Relaxed structures: Cmcm HfSi2(001) on Fm-3m Cu(100)

2 cells of HfSi2(001) on 8 of Cu(100), with [100] along [001]; the film is strained by −1.8% and −2.2% in the plane and +1.4% along its normal. The learned potential PET-MAD placed the film on the substrate, for up to three pairs of terminations. DFT then relaxed up to 6 Å on each side of the interface, with the rest of the substrate held and the rest of the film rigid, and the same atoms of each slab alone.

The interface (56 Cu, 14 Hf and 28 Si atoms), relaxed in r2SCAN+rVV10:
98
Lattice="2.5239 2.5239 0 -10.0957 10.0957 0 0 0 38.4" pbc="T T F"
Cu 0 2.523 7.345
Cu 2.524 2.523 7.345
Cu -2.524 5.047 7.345
Cu 0 5.047 7.345
Cu -5.048 7.571 7.345
Cu -2.524 7.571 7.345
Cu -7.572 10.095 7.345
Cu -5.048 10.095 7.345
Cu 1.261 1.261 9.063
Cu -1.263 3.784 9.063
Cu 1.261 3.784 9.063
Cu -3.787 6.308 9.063
Cu -1.263 6.308 9.063
Cu -6.311 8.832 9.063
Cu -3.787 8.832 9.063
Cu -6.311 11.356 9.063
Cu 0.001 0.001 10.841
Cu -2.523 2.525 10.841
Cu 0.001 2.525 10.841
Cu -5.047 5.049 10.841
Cu -2.523 5.049 10.841
Cu -7.571 7.573 10.841
Cu -5.047 7.573 10.841
Cu -7.571 10.097 10.841
Cu -1.262 1.262 12.595
Cu 1.262 1.262 12.595
Cu -3.786 3.786 12.595
Cu -1.262 3.786 12.595
Cu -6.31 6.31 12.595
Cu -3.786 6.31 12.595
Cu -8.834 8.834 12.595
Cu -6.31 8.834 12.595
Cu -2.534 2.534 14.277
Cu 0.049 2.474 14.304
Cu -2.582 5.105 14.331
Cu -10.041 10.041 14.342
Cu -5.105 5.105 14.375
Cu -7.574 7.574 14.448
Cu -5.065 7.589 14.431
Cu -7.548 10.072 14.427
Cu -1.253 3.777 15.85
Cu -1.187 1.187 15.995
Cu -3.877 3.877 16.056
Cu 1.255 1.269 16.182
Cu -6.285 6.284 16.272
Cu -3.79 6.314 16.25
Cu -6.31 8.833 16.275
Cu -8.881 8.88 16.257
Cu -2.509 2.508 17.389
Cu -0.156 2.68 17.811
Cu -2.336 4.859 17.774
Cu -7.602 7.602 17.988
Cu -0.216 0.216 18.123
Cu -4.939 7.463 18.066
Cu -7.715 10.238 18.063
Cu -4.791 4.791 18.415
Si -9.015 9.014 19.66
Si -3.601 8.648 19.832
Hf -2.546 2.546 19.927
Si -2.869 5.392 19.868
Si 0.243 2.281 19.993
Hf -6.294 8.818 20.061
Si 1.463 3.584 21.695
Si -1.801 4.325 21.728
Si -4.837 7.36 21.741
Hf -8.39 10.913 21.698
Hf -2.1 7.147 21.75
Si -8.13 8.13 21.76
Si 0.224 2.3 23.576
Hf -2.52 2.519 23.593
Si -2.848 5.37 23.593
Si -6.091 6.091 23.584
Hf -6.313 8.837 23.607
Si -6.655 11.702 23.588
Si -1.054 1.054 25.439
Si -1.774 4.298 25.439
Hf -2.109 7.155 25.439
Si -4.839 7.364 25.439
Si -8.084 8.084 25.439
Hf -8.419 10.941 25.439
Si 0.224 2.302 27.258
Hf -2.509 2.509 27.266
Si -2.868 5.39 27.279
Si -6.086 6.088 27.258
Hf -6.295 8.819 27.266
Si -6.654 11.7 27.279
Si -1.805 4.329 29.122
Si -8.115 8.115 29.122
Si -1.051 1.054 29.154
Hf -4.613 4.613 29.156
Si -4.837 7.364 29.154
Hf -8.399 10.922 29.156
Si 0.218 2.307 30.878
Hf -2.517 2.518 30.876
Si -6.092 6.093 30.878
Hf -6.303 8.828 30.876
Si -2.726 5.252 31.11
Si -9.036 9.037 31.11

The strained slab of Cmcm HfSi2(001) alone (14 Hf and 28 Si atoms), relaxed in r2SCAN+rVV10:
42
Lattice="2.5239 2.5239 0 -10.0957 10.0957 0 0 0 25.6" pbc="T T F"
Si -2.726 5.248 7.15
Si -6.512 11.557 7.15
Si 0.201 2.321 7.341
Hf -0.016 5.061 7.339
Si -3.585 8.63 7.341
Hf -6.326 8.847 7.339
Si 1.46 3.586 9.055
Si -1.787 4.308 9.112
Hf -2.088 7.133 9.065
Si -4.85 7.372 9.055
Si -5.573 10.618 9.112
Hf -8.398 10.919 9.065
Si 0.215 2.307 10.948
Si -2.862 5.383 10.946
Si -3.571 8.617 10.948
Si -6.648 11.692 10.946
Hf -0.005 5.051 10.96
Hf -6.315 8.837 10.96
Si 1.462 3.584 12.8
Si -1.782 4.304 12.801
Hf -2.117 7.161 12.801
Si -4.847 7.37 12.8
Si -5.568 10.614 12.801
Hf -8.427 10.947 12.801
Si 0.216 2.308 14.62
Hf 0.007 5.039 14.628
Si -2.876 5.396 14.641
Si -6.094 6.094 14.62
Hf -6.303 8.825 14.628
Si -6.662 11.706 14.641
Si -1.059 1.06 16.515
Si -1.813 4.335 16.484
Hf -2.097 7.143 16.518
Si -4.845 7.37 16.515
Si -5.599 10.645 16.484
Hf -8.407 10.928 16.518
Si 0.21 2.313 18.239
Hf -0.001 5.048 18.238
Si -3.576 8.623 18.239
Hf -6.311 8.834 18.238
Si -2.734 5.258 18.472
Si -9.044 9.044 18.472
